Relaxed structures: Pm-3m TmMg(100) on Fm-3m Au(100)

8 cells of TmMg(100) on 13 of Au(100), with [01-1] along [015]; the film is strained by −0.8% and −0.8% in the plane and +1.1% along its normal. The learned potential PET-MAD placed the film on the substrate, for up to three pairs of terminations. DFT then relaxed up to 6 Å on each side of the interface, with the rest of the substrate held and the rest of the film rigid, and the same atoms of each slab alone.

The interface (78 Au, 32 Mg and 32 Tm atoms), relaxed in r2SCAN+rVV10:
142
Lattice="-8.722 -5.8147 0 5.8147 -8.722 0 0 0 40.32" pbc="T T F"
Au -1.451 -13.089 7.035
Au -4.358 -10.182 7.035
Au -1.451 -10.182 7.035
Au 1.456 -10.182 7.035
Au -7.266 -7.274 7.035
Au -4.358 -7.274 7.035
Au -1.451 -7.274 7.035
Au 1.456 -7.274 7.035
Au 4.364 -7.274 7.035
Au -4.358 -4.367 7.035
Au -1.451 -4.367 7.035
Au 1.456 -4.367 7.035
Au -1.451 -1.46 7.035
Au -2.906 -11.637 9.072
Au 0.001 -11.637 9.072
Au -5.814 -8.729 9.072
Au -2.906 -8.729 9.072
Au 0.001 -8.729 9.072
Au 2.908 -8.729 9.072
Au -5.814 -5.822 9.072
Au -2.906 -5.822 9.072
Au 0.001 -5.822 9.072
Au 2.908 -5.822 9.072
Au -2.906 -2.915 9.072
Au 0.001 -2.915 9.072
Au 0.001 -0.007 9.072
Au -1.447 -13.08 11.14
Au -4.354 -10.173 11.14
Au -1.447 -10.173 11.14
Au 1.46 -10.173 11.14
Au -7.262 -7.265 11.14
Au -4.354 -7.265 11.14
Au -1.447 -7.265 11.14
Au 1.46 -7.265 11.14
Au 4.368 -7.265 11.14
Au -4.354 -4.358 11.14
Au -1.447 -4.358 11.14
Au 1.46 -4.358 11.14
Au -1.447 -1.451 11.14
Au -8.613 -5.806 13.081
Au 2.804 -5.848 13.149
Au -0.026 -3.003 13.15
Au -2.769 -11.554 13.162
Au 0.106 -11.595 13.167
Au 2.669 -8.761 13.241
Au -2.911 -8.665 13.151
Au -5.77 -8.648 13.184
Au -2.919 -5.817 13.188
Au -2.908 -2.964 13.211
Au -0.093 -5.9 13.341
Au -5.663 -5.782 13.312
Au -0.124 -8.743 13.482
Au 4.428 -7.283 14.9
Au -1.371 -1.407 14.98
Au -4.326 -10.231 15.06
Au 1.457 -4.3 15.107
Au -1.262 -12.951 15.18
Au -7.245 -7.221 15.155
Au 0.173 -10.545 15.711
Au -1.93 -5.581 15.682
Au -2.249 -8.33 15.76
Au 0.252 -7.19 15.882
Au -3.224 -3.118 16.018
Au 2.326 -8.935 16.305
Au -4.75 -5.336 16.279
Au -5.082 -8.058 16.517
Au 2.746 -6.128 16.65
Au -2.304 -10.909 16.804
Au -0.483 -3.385 16.771
Au -2.9 -14.369 16.904
Au -0.083 -9.095 18.126
Au -0.818 -12.961 18.211
Au -7.295 -7.724 18.26
Au 0.59 -5.585 18.261
Au -2.551 -4.967 18.302
Au -3.149 -8.579 18.377
Au -1.844 -1.298 18.362
Au -3.989 -12.299 18.508
Tm 1.516 -11.419 18.66
Tm -5.641 -9.981 18.816
Tm 2.275 -7.805 19.099
Tm -4.891 -6.381 19.078
Tm -1.921 -10.741 19.665
Tm -1.267 -7.06 19.745
Tm -0.549 -3.443 19.674
Tm -8.518 -5.687 19.811
Mg -4.358 -12.092 21.324
Mg 3.556 -10.019 21.305
Mg -3.63 -8.566 21.319
Mg -6.861 -7.934 21.338
Mg 1.114 -5.611 21.341
Mg -2.932 -4.802 21.305
Mg -6.116 -4.19 21.337
Mg 0.373 -9.347 21.362
Tm -2.711 -14.376 23.244
Tm -1.986 -10.738 23.249
Tm -1.261 -7.082 23.231
Tm -0.542 -3.444 23.236
Tm 2.375 -7.816 23.318
Tm -4.89 -6.372 23.317
Tm 1.64 -11.456 23.384
Tm -5.617 -10.003 23.379
Mg -0.534 -12.909 25.186
Mg -4.168 -12.182 25.186
Mg 3.827 -10.002 25.186
Mg 0.193 -9.275 25.186
Mg -3.441 -8.548 25.186
Mg -7.076 -7.821 25.186
Mg 0.92 -5.641 25.186
Mg -2.715 -4.914 25.186
Tm -2.715 -14.363 27.075
Tm 1.647 -11.455 27.075
Tm -1.988 -10.728 27.075
Tm -5.622 -10.002 27.075
Tm 2.373 -7.821 27.075
Tm -1.261 -7.094 27.075
Tm -4.895 -6.367 27.075
Tm -0.534 -3.46 27.075
Mg -0.532 -12.91 29.007
Mg -4.166 -12.183 29.007
Mg 3.829 -10.002 29.007
Mg 0.195 -9.275 29.007
Mg -3.439 -8.549 29.007
Mg -7.074 -7.822 29.007
Mg 0.921 -5.641 29.007
Mg -2.713 -4.914 29.007
Tm -2.715 -14.363 30.975
Tm 1.646 -11.455 30.975
Tm -1.988 -10.728 30.975
Tm -5.622 -10.002 30.975
Tm 2.373 -7.821 30.975
Tm -1.261 -7.094 30.975
Tm -4.896 -6.367 30.975
Tm -0.534 -3.46 30.975
Mg -0.533 -12.91 32.992
Mg -4.167 -12.183 32.992
Mg 3.828 -10.002 32.992
Mg 0.194 -9.276 32.992
Mg -3.44 -8.549 32.992
Mg -7.075 -7.822 32.992
Mg 0.921 -5.641 32.992
Mg -2.713 -4.915 32.992

The strained slab of Pm-3m TmMg(100) alone (32 Mg and 32 Tm atoms), relaxed in r2SCAN+rVV10:
64
Lattice="-8.722 -5.8147 0 5.8147 -8.722 0 0 0 26.88" pbc="T T F"
Tm -2.69 -14.363 6.815
Tm 1.672 -11.456 6.815
Tm -1.963 -10.729 6.815
Tm -5.597 -10.002 6.815
Tm 2.398 -7.822 6.815
Tm -1.236 -7.095 6.815
Tm -4.87 -6.368 6.815
Tm -0.509 -3.461 6.815
Mg -0.509 -12.91 8.645
Mg -4.143 -12.183 8.645
Mg 3.852 -10.002 8.645
Mg 0.218 -9.275 8.645
Mg -3.416 -8.549 8.645
Mg -7.051 -7.822 8.645
Mg 0.945 -5.641 8.645
Mg -2.689 -4.914 8.645
Tm -2.689 -14.363 10.518
Tm 1.672 -11.456 10.518
Tm -1.963 -10.729 10.518
Tm -5.597 -10.002 10.518
Tm 2.398 -7.822 10.518
Tm -1.236 -7.095 10.518
Tm -4.87 -6.368 10.518
Tm -0.509 -3.461 10.518
Mg -0.509 -12.91 12.446
Mg -4.143 -12.183 12.446
Mg 3.852 -10.002 12.446
Mg 0.218 -9.276 12.446
Mg -3.416 -8.549 12.446
Mg -7.05 -7.822 12.446
Mg 0.945 -5.641 12.446
Mg -2.689 -4.915 12.446
Tm -2.689 -14.364 14.335
Tm 1.672 -11.456 14.335
Tm -1.963 -10.729 14.335
Tm -5.597 -10.002 14.335
Tm 2.398 -7.822 14.335
Tm -1.236 -7.095 14.335
Tm -4.87 -6.368 14.335
Tm -0.509 -3.461 14.335
Mg -0.507 -12.911 16.267
Mg -4.141 -12.184 16.267
Mg 3.854 -10.003 16.267
Mg 0.22 -9.276 16.267
Mg -3.414 -8.55 16.267
Mg -7.049 -7.823 16.267
Mg 0.947 -5.642 16.267
Mg -2.688 -4.915 16.267
Tm -2.69 -14.364 18.235
Tm 1.671 -11.456 18.235
Tm -1.963 -10.729 18.235
Tm -5.597 -10.002 18.235
Tm 2.398 -7.822 18.235
Tm -1.236 -7.095 18.235
Tm -4.87 -6.368 18.235
Tm -0.509 -3.461 18.235
Mg -0.508 -12.911 20.252
Mg -4.142 -12.184 20.252
Mg 3.853 -10.004 20.252
Mg 0.219 -9.277 20.252
Mg -3.415 -8.55 20.252
Mg -7.05 -7.823 20.252
Mg 0.946 -5.642 20.252
Mg -2.688 -4.916 20.252

The interface (78 Au, 32 Mg and 32 Tm atoms), relaxed in r2SCAN+rVV10:
142
Lattice="-8.722 -5.8147 0 5.8147 -8.722 0 0 0 40.32" pbc="T T F"
Au -1.451 -13.089 7.195
Au -4.358 -10.182 7.195
Au -1.451 -10.182 7.195
Au 1.456 -10.182 7.195
Au -7.266 -7.274 7.195
Au -4.358 -7.274 7.195
Au -1.451 -7.274 7.195
Au 1.456 -7.274 7.195
Au 4.364 -7.274 7.195
Au -4.358 -4.367 7.195
Au -1.451 -4.367 7.195
Au 1.456 -4.367 7.195
Au -1.451 -1.46 7.195
Au -2.906 -11.637 9.232
Au 0.001 -11.637 9.232
Au -5.814 -8.729 9.232
Au -2.906 -8.729 9.232
Au 0.001 -8.729 9.232
Au 2.908 -8.729 9.232
Au -5.814 -5.822 9.232
Au -2.906 -5.822 9.232
Au 0.001 -5.822 9.232
Au 2.908 -5.822 9.232
Au -2.906 -2.915 9.232
Au 0.001 -2.915 9.232
Au 0.001 -0.007 9.232
Au -1.447 -13.08 11.3
Au -4.354 -10.173 11.3
Au -1.447 -10.173 11.3
Au 1.46 -10.173 11.3
Au -7.262 -7.265 11.3
Au -4.354 -7.265 11.3
Au -1.447 -7.265 11.3
Au 1.46 -7.265 11.3
Au 4.368 -7.265 11.3
Au -4.354 -4.358 11.3
Au -1.447 -4.358 11.3
Au 1.46 -4.358 11.3
Au -1.447 -1.451 11.3
Au 0.019 -11.682 13.315
Au -2.922 -8.818 13.327
Au -5.862 -8.729 13.315
Au 0.098 -8.744 13.333
Au -2.994 -5.785 13.321
Au 2.974 -5.801 13.314
Au 0.036 -5.726 13.327
Au -2.909 -2.846 13.313
Au -2.885 -11.738 13.387
Au 3.022 -8.703 13.381
Au -5.916 -5.822 13.384
Au -0.004 -2.799 13.379
Au -2.899 -14.53 13.553
Au -1.455 -7.262 15.063
Au -1.356 -10.416 15.314
Au -4.567 -7.352 15.297
Au 1.705 -7.175 15.313
Au -1.534 -4.143 15.296
Au -4.364 -10.335 15.398
Au 1.619 -10.184 15.394
Au -4.503 -4.346 15.398
Au 1.474 -4.212 15.394
Au -7.329 -7.274 15.736
Au -1.443 -1.38 15.731
Au -1.438 -13.169 15.795
Au 4.459 -7.27 15.791
Au -2.722 -8.799 17.035
Au 0.08 -8.541 17.023
Au -2.978 -5.993 17.049
Au -0.175 -5.742 17.035
Au 0.128 -11.423 17.598
Au -5.595 -8.774 17.587
Au 2.699 -5.711 17.607
Au -2.934 -3.126 17.595
Au 0.007 -0.072 17.766
Au -3.405 -10.728 18.919
Au 1.987 -9.255 18.916
Au -4.899 -5.338 18.941
Au 0.512 -3.843 18.935
Mg -1.488 -12.808 19.073
Mg 4.077 -7.328 19.093
Mg -6.972 -7.271 19.191
Mg -1.431 -1.757 19.21
Mg -0.857 -9.465 19.262
Mg -3.622 -7.882 19.293
Mg 0.742 -6.695 19.273
Mg -2.045 -5.098 19.304
Tm 2.924 -4.391 20.478
Tm -4.374 -2.929 20.479
Tm -2.392 -10.9 21.543
Tm 2.187 -8.256 21.543
Tm -5.03 -6.32 21.57
Tm -8.689 -5.808 21.563
Tm -0.454 -3.682 21.569
Tm -1.424 -7.291 21.746
Mg -0.651 -12.941 23.332
Mg 0.034 -9.664 23.316
Mg -3.8 -8.749 23.317
Mg -7.084 -8.052 23.324
Mg 4.232 -6.511 23.326
Mg 0.957 -5.836 23.319
Mg -2.879 -4.907 23.319
Mg -2.191 -1.626 23.317
Tm -2.15 -10.919 25.252
Tm -5.784 -10.193 25.252
Tm 2.211 -8.012 25.252
Tm -1.423 -7.285 25.252
Tm -5.057 -6.558 25.252
Tm -8.691 -5.832 25.252
Tm -0.696 -3.651 25.252
Tm -4.33 -2.924 25.252
Mg -4.33 -12.373 27.14
Mg 0.031 -9.466 27.14
Mg -3.603 -8.739 27.14
Mg -7.238 -8.012 27.14
Mg 0.758 -5.832 27.14
Mg -2.877 -5.105 27.14
Mg -6.511 -4.378 27.14
Mg -2.15 -1.47 27.14
Tm -2.155 -10.918 29.099
Tm -5.789 -10.191 29.099
Tm 2.206 -8.011 29.099
Tm -1.428 -7.284 29.099
Tm -5.062 -6.557 29.099
Tm -8.696 -5.83 29.099
Tm -0.701 -3.65 29.099
Tm -4.335 -2.923 29.099
Mg -4.33 -12.37 31.053
Mg 0.031 -9.463 31.053
Mg -3.603 -8.736 31.053
Mg -7.237 -8.009 31.053
Mg 0.758 -5.829 31.053
Mg -2.876 -5.102 31.053
Mg -6.511 -4.375 31.053
Mg -2.15 -1.468 31.053
Tm -2.151 -10.918 32.956
Tm -5.785 -10.191 32.956
Tm 2.21 -8.01 32.956
Tm -1.424 -7.283 32.956
Tm -5.058 -6.557 32.956
Tm -8.692 -5.83 32.956
Tm -0.697 -3.649 32.956
Tm -4.331 -2.922 32.956

The strained slab of Pm-3m TmMg(100) alone (32 Mg and 32 Tm atoms), relaxed in r2SCAN+rVV10:
64
Lattice="-8.722 -5.8147 0 5.8147 -8.722 0 0 0 26.88" pbc="T T F"
Mg -4.328 -12.381 6.752
Mg 0.032 -9.472 6.751
Mg -3.6 -8.746 6.751
Mg -7.236 -8.019 6.752
Mg 0.76 -5.838 6.752
Mg -2.873 -5.113 6.751
Mg -6.509 -4.386 6.751
Mg -2.145 -1.476 6.752
Tm -5.054 -6.565 8.75
Tm -4.328 -2.931 8.749
Tm -2.147 -10.926 8.75
Tm -5.781 -10.2 8.75
Tm 2.213 -8.019 8.75
Tm -1.421 -7.292 8.75
Tm -8.689 -5.838 8.751
Tm -0.694 -3.658 8.751
Mg -4.328 -12.38 10.667
Mg 0.033 -9.473 10.667
Mg -3.601 -8.745 10.667
Mg -7.235 -8.019 10.667
Mg 0.76 -5.838 10.667
Mg -2.875 -5.111 10.667
Mg -6.508 -4.384 10.667
Mg -2.148 -1.477 10.667
Tm -2.148 -10.926 12.551
Tm -5.782 -10.199 12.551
Tm 2.213 -8.019 12.551
Tm -1.421 -7.292 12.551
Tm -5.055 -6.565 12.551
Tm -8.689 -5.838 12.551
Tm -0.694 -3.658 12.551
Tm -4.328 -2.931 12.551
Mg -4.328 -12.38 14.439
Mg 0.033 -9.472 14.439
Mg -3.602 -8.745 14.439
Mg -7.236 -8.019 14.439
Mg 0.759 -5.838 14.439
Mg -2.875 -5.111 14.439
Mg -6.509 -4.384 14.439
Mg -2.148 -1.477 14.439
Tm -2.153 -10.924 16.398
Tm -5.787 -10.198 16.398
Tm 2.208 -8.017 16.398
Tm -1.426 -7.29 16.398
Tm -5.06 -6.563 16.398
Tm -8.694 -5.837 16.398
Tm -0.699 -3.656 16.398
Tm -4.333 -2.929 16.398
Mg -4.328 -12.377 18.352
Mg 0.033 -9.469 18.352
Mg -3.601 -8.742 18.352
Mg -7.235 -8.016 18.352
Mg 0.76 -5.835 18.352
Mg -2.874 -5.108 18.352
Mg -6.509 -4.381 18.352
Mg -2.148 -1.474 18.352
Tm -2.149 -10.924 20.255
Tm -5.783 -10.197 20.255
Tm 2.212 -8.017 20.255
Tm -1.422 -7.29 20.255
Tm -5.056 -6.563 20.255
Tm -8.69 -5.836 20.255
Tm -0.695 -3.656 20.255
Tm -4.329 -2.929 20.255
